Relaxed structures: Fm-3m KF(100) on I-4 ZnGa2S4(100)

4 cells of KF(100) on 1 of ZnGa2S4(100), with [001] along [010]; the film is strained by +0.0% and −2.1% in the plane and +0.6% along its normal. The learned potential PET-MAD placed the film on the substrate, for up to three pairs of terminations. DFT then relaxed up to 6 Å on each side of the interface, with the rest of the substrate held and the rest of the film rigid, and the same atoms of each slab alone.

The interface (28 F, 14 Ga, 28 K, 28 S and 7 Zn atoms), relaxed in r2SCAN+rVV10:
105
Lattice="5.2788 0 0 0 10.3367 0 0 0 51.2" pbc="T T F"
S 1.373 1.212 6.821
S 3.924 3.956 6.933
Ga 2.604 2.518 8.061
Zn 0.304 0.399 8.544
Ga 4.95 4.748 8.656
S 3.95 6.545 9.574
S 1.383 8.983 9.617
S 3.9 1.396 9.681
S 1.371 3.785 9.666
Zn 2.616 5.214 11
Ga 0.016 7.769 10.973
Ga 2.666 10.332 10.964
S 1.312 1.339 12.238
S 4.01 3.832 12.277
S 3.907 8.981 12.31
S 1.33 6.544 12.373
Zn 0 0 13.616
Ga 2.639 2.584 13.616
Ga 0 5.168 13.616
S 3.942 6.524 14.876
S 1.38 8.981 14.918
S 3.976 1.356 14.995
S 1.26 3.813 14.953
Ga 2.639 0 16.255
Zn 2.639 5.168 16.255
Ga 0 7.753 16.255
S 1.302 1.356 17.515
S 4.019 3.813 17.558
S 1.337 6.524 17.635
S 3.899 8.981 17.592
Zn 0 0 18.895
Ga 2.639 2.584 18.895
Ga 0 5.168 18.895
S 3.946 6.546 20.137
S 1.266 3.832 20.235
S 1.374 8.973 20.198
S 3.972 1.341 20.273
Zn 2.66 5.216 21.513
Ga 5.268 7.761 21.535
Ga 2.62 10.325 21.539
S 1.39 1.395 22.817
S 3.901 3.796 22.857
S 1.323 6.539 22.948
S 3.9 8.974 22.889
Zn 4.995 0.393 23.941
Ga 0.319 4.743 23.872
Ga 2.676 2.507 24.463
S 1.345 3.927 25.589
S 3.925 1.194 25.673
K 2.532 0.081 28.445
F 2.515 2.68 28.441
K 5.16 2.657 28.411
K 2.537 5.259 28.442
F 5.167 5.262 28.427
F 2.534 7.833 28.445
K 5.173 7.837 28.434
F 5.188 0.06 28.493
F 2.539 0.081 31.084
K 5.178 0.082 31.09
K 2.531 2.664 31.072
F 5.17 2.666 31.071
K 5.177 5.244 31.07
F 2.537 5.25 31.074
K 2.537 7.836 31.077
F 5.177 7.827 31.069
K 2.537 0.08 33.728
F 5.177 0.08 33.728
F 2.537 2.664 33.728
K 5.177 2.664 33.728
K 2.537 5.248 33.728
F 5.177 5.248 33.728
F 2.537 7.832 33.728
K 5.177 7.832 33.728
F 2.537 0.08 36.382
K 5.177 0.08 36.382
K 2.537 2.664 36.382
F 5.177 2.664 36.382
F 2.537 5.248 36.382
K 5.177 5.248 36.382
K 2.537 7.832 36.382
F 5.177 7.832 36.382
K 2.537 0.08 39.037
F 5.177 0.08 39.037
F 2.537 2.664 39.037
K 5.177 2.664 39.037
K 2.537 5.248 39.037
F 5.177 5.248 39.037
F 2.537 7.832 39.037
K 5.177 7.832 39.037
F 2.539 0.085 41.702
K 5.186 0.087 41.692
K 2.547 2.671 41.692
F 5.178 2.67 41.702
F 2.539 5.254 41.702
K 5.186 5.255 41.692
K 2.547 7.839 41.692
F 5.178 7.838 41.702
K 2.537 0.079 44.35
F 5.175 0.079 44.327
F 2.536 2.663 44.327
K 5.176 2.663 44.35
K 2.537 5.248 44.35
F 5.175 5.247 44.327
F 2.536 7.831 44.327
K 5.176 7.832 44.35

The strained slab of Fm-3m KF(100) alone (28 F and 28 K atoms), relaxed in r2SCAN+rVV10:
56
Lattice="5.2788 0 0 0 10.3367 0 0 0 30.24" pbc="T T F"
K 2.543 0.077 7.153
F 5.182 0.077 7.17
F 2.543 2.661 7.17
K 5.183 2.661 7.153
K 2.543 5.245 7.153
F 5.182 5.245 7.17
F 2.543 7.83 7.17
K 5.183 7.83 7.153
F 2.543 0.077 9.806
K 5.183 0.077 9.812
K 2.544 2.661 9.812
F 5.182 2.662 9.806
F 2.543 5.246 9.806
K 5.183 5.246 9.812
K 2.544 7.83 9.812
F 5.182 7.83 9.806
K 2.544 0.077 12.466
F 5.183 0.077 12.466
F 2.544 2.661 12.466
K 5.183 2.661 12.466
K 2.544 5.245 12.466
F 5.183 5.245 12.466
F 2.544 7.83 12.466
K 5.183 7.83 12.466
F 2.544 0.077 15.12
K 5.183 0.077 15.12
K 2.544 2.661 15.12
F 5.183 2.661 15.12
F 2.544 5.245 15.12
K 5.183 5.245 15.12
K 2.544 7.83 15.12
F 5.183 7.83 15.12
K 2.544 0.077 17.774
F 5.183 0.077 17.774
F 2.544 2.661 17.774
K 5.183 2.661 17.774
K 2.544 5.245 17.774
F 5.183 5.245 17.774
F 2.544 7.83 17.774
K 5.183 7.83 17.774
F 2.546 0.083 20.44
K 5.193 0.084 20.43
K 2.553 2.668 20.43
F 5.185 2.667 20.44
F 2.546 5.251 20.44
K 5.193 5.252 20.43
K 2.553 7.837 20.43
F 5.185 7.835 20.44
K 2.543 0.077 23.087
F 5.182 0.076 23.064
F 2.542 2.66 23.064
K 5.183 2.661 23.087
K 2.543 5.245 23.087
F 5.182 5.244 23.064
F 2.542 7.829 23.064
K 5.183 7.829 23.087
